Relaxed surfaces of LaNiCuSn2 (P4/nmm)

Miller indices refer to the conventional cell with roughly a = 4.5 Å, c = 10.4 Å. A slab's termination, or an adsorbate's site, needn't be the most stable one. Unless it was free, the lattice is the bulk crystal's, which may come from another functional.

A (100) slab (4 Cu, 4 La, 4 Ni and 8 Sn atoms), relaxed in RPBE:
20
Lattice="4.5391 0 0 0 10.5976 0 0 0 22.4487" pbc="T T F"
Sn 3.404 9.231 7.503
Sn 1.135 5.288 7.592
Ni 3.404 6.658 7.926
La 3.404 2.661 8.106
Cu 1.135 10.537 8.134
Cu 3.404 0.008 9.85
La 1.135 7.968 9.911
Ni 1.135 3.988 10.012
Sn 3.404 5.315 10.102
Sn 1.135 1.444 10.319
Sn 3.404 9.154 12.13
Sn 1.135 5.282 12.347
Ni 3.404 6.61 12.437
La 3.404 2.63 12.538
Cu 1.135 10.59 12.598
Cu 3.404 0.06 14.314
La 1.135 7.937 14.343
Ni 1.135 3.939 14.523
Sn 1.135 1.367 14.946
Sn 3.404 5.31 14.857

A (100) slab with H added as an adsorbate (8 Cu, 1 H, 8 La, 8 Ni and 16 Sn atoms), relaxed in RPBE with the first 20 atoms held:
41
Lattice="9.0783 0 0 0 10.5976 0 0 0 22.4487" pbc="T T F"
Sn 1.135 5.288 6.342
Sn 5.674 5.288 6.342
Sn 3.404 9.231 6.253
Sn 7.944 9.231 6.253
Ni 3.404 6.658 6.676
Ni 7.944 6.658 6.676
La 3.404 2.661 6.856
La 7.944 2.661 6.856
Cu 1.135 10.537 6.884
Cu 5.674 10.537 6.884
Cu 3.404 0.008 8.6
Cu 7.944 0.008 8.6
La 1.135 7.968 8.661
La 5.674 7.968 8.661
Ni 1.135 3.988 8.762
Ni 5.674 3.988 8.762
Sn 3.404 5.315 8.852
Sn 7.944 5.315 8.852
Sn 1.135 1.444 9.069
Sn 5.674 1.444 9.069
Sn 3.404 9.203 10.84
Sn 7.944 9.096 10.916
Sn 1.157 5.289 11.104
Sn 5.652 5.289 11.104
Ni 3.404 6.647 11.17
Ni 7.944 6.561 11.168
La 3.404 2.526 11.328
La 7.944 2.655 11.288
Cu 1.109 10.575 11.329
Cu 5.699 10.575 11.329
Cu 7.944 0.067 13.048
La 1.288 7.994 13.167
La 5.52 7.994 13.167
Ni 1.119 3.941 13.273
Ni 5.69 3.941 13.273
Cu 3.404 10.466 13.254
Sn 1.152 1.361 13.641
Sn 5.657 1.361 13.641
Sn 3.404 5.252 13.576
Sn 7.944 5.342 13.588
H 3.404 8.98 14.04

A (100) slab with H added as an adsorbate (8 Cu, 1 H, 8 La, 8 Ni and 16 Sn atoms), relaxed in RPBE with the first 20 atoms held:
41
Lattice="9.0783 0 0 0 10.5976 0 0 0 22.4487" pbc="T T F"
Sn 1.135 5.288 6.342
Sn 5.674 5.288 6.342
Sn 3.404 9.231 6.253
Sn 7.944 9.231 6.253
Ni 3.404 6.658 6.676
Ni 7.944 6.658 6.676
La 3.404 2.661 6.856
La 7.944 2.661 6.856
Cu 1.135 10.537 6.884
Cu 5.674 10.537 6.884
Cu 3.404 0.008 8.6
Cu 7.944 0.008 8.6
La 1.135 7.968 8.661
La 5.674 7.968 8.661
Ni 1.135 3.988 8.762
Ni 5.674 3.988 8.762
Sn 3.404 5.315 8.852
Sn 7.944 5.315 8.852
Sn 1.135 1.444 9.069
Sn 5.674 1.444 9.069
Sn 3.378 9.159 10.892
Sn 7.97 9.16 10.892
Sn 1.135 5.246 11.059
Sn 5.675 5.302 11.088
Ni 3.383 6.602 11.211
Ni 7.966 6.604 11.209
La 3.441 2.653 11.268
La 7.907 2.652 11.268
Cu 5.673 10.564 11.299
Cu 1.135 0.038 11.437
Cu 3.326 0.109 13.051
Cu 8.02 0.11 13.052
La 1.135 7.8 13.096
La 5.673 7.988 13.099
Ni 5.673 3.802 13.216
Ni 1.133 4.207 13.386
Sn 3.549 5.31 13.613
Sn 7.798 5.31 13.615
Sn 5.672 1.247 13.697
Sn 1.135 1.606 13.664
H 1.137 5.536 14.232

A (100) slab with H added as an adsorbate (8 Cu, 1 H, 8 La, 8 Ni and 16 Sn atoms), relaxed in RPBE with the first 20 atoms held:
41
Lattice="9.0783 0 0 0 10.5976 0 0 0 22.4487" pbc="T T F"
Sn 1.135 5.288 6.342
Sn 5.674 5.288 6.342
Sn 3.404 9.231 6.253
Sn 7.944 9.231 6.253
Ni 3.404 6.658 6.676
Ni 7.944 6.658 6.676
La 3.404 2.661 6.856
La 7.944 2.661 6.856
Cu 1.135 10.537 6.884
Cu 5.674 10.537 6.884
Cu 3.404 0.008 8.6
Cu 7.944 0.008 8.6
La 1.135 7.968 8.661
La 5.674 7.968 8.661
Ni 1.135 3.988 8.762
Ni 5.674 3.988 8.762
Sn 3.404 5.315 8.852
Sn 7.944 5.315 8.852
Sn 1.135 1.444 9.069
Sn 5.674 1.444 9.069
Sn 3.409 9.156 10.897
Sn 7.939 9.156 10.897
Sn 1.135 5.24 11.149
Sn 5.674 5.283 11.083
Ni 3.396 6.612 11.193
Ni 7.952 6.612 11.193
La 3.406 2.631 11.251
La 7.942 2.631 11.251
Cu 1.135 10.575 11.3
Cu 5.674 10.589 11.357
Cu 3.438 0.069 13.084
Cu 7.91 0.069 13.084
La 1.135 7.941 13.102
La 5.674 7.898 13.09
Ni 1.135 3.84 13.334
Ni 5.674 3.987 13.285
Sn 3.396 5.287 13.608
Sn 7.952 5.287 13.608
Sn 1.135 1.27 13.712
Sn 5.674 1.429 13.653
H 1.135 3.131 14.719
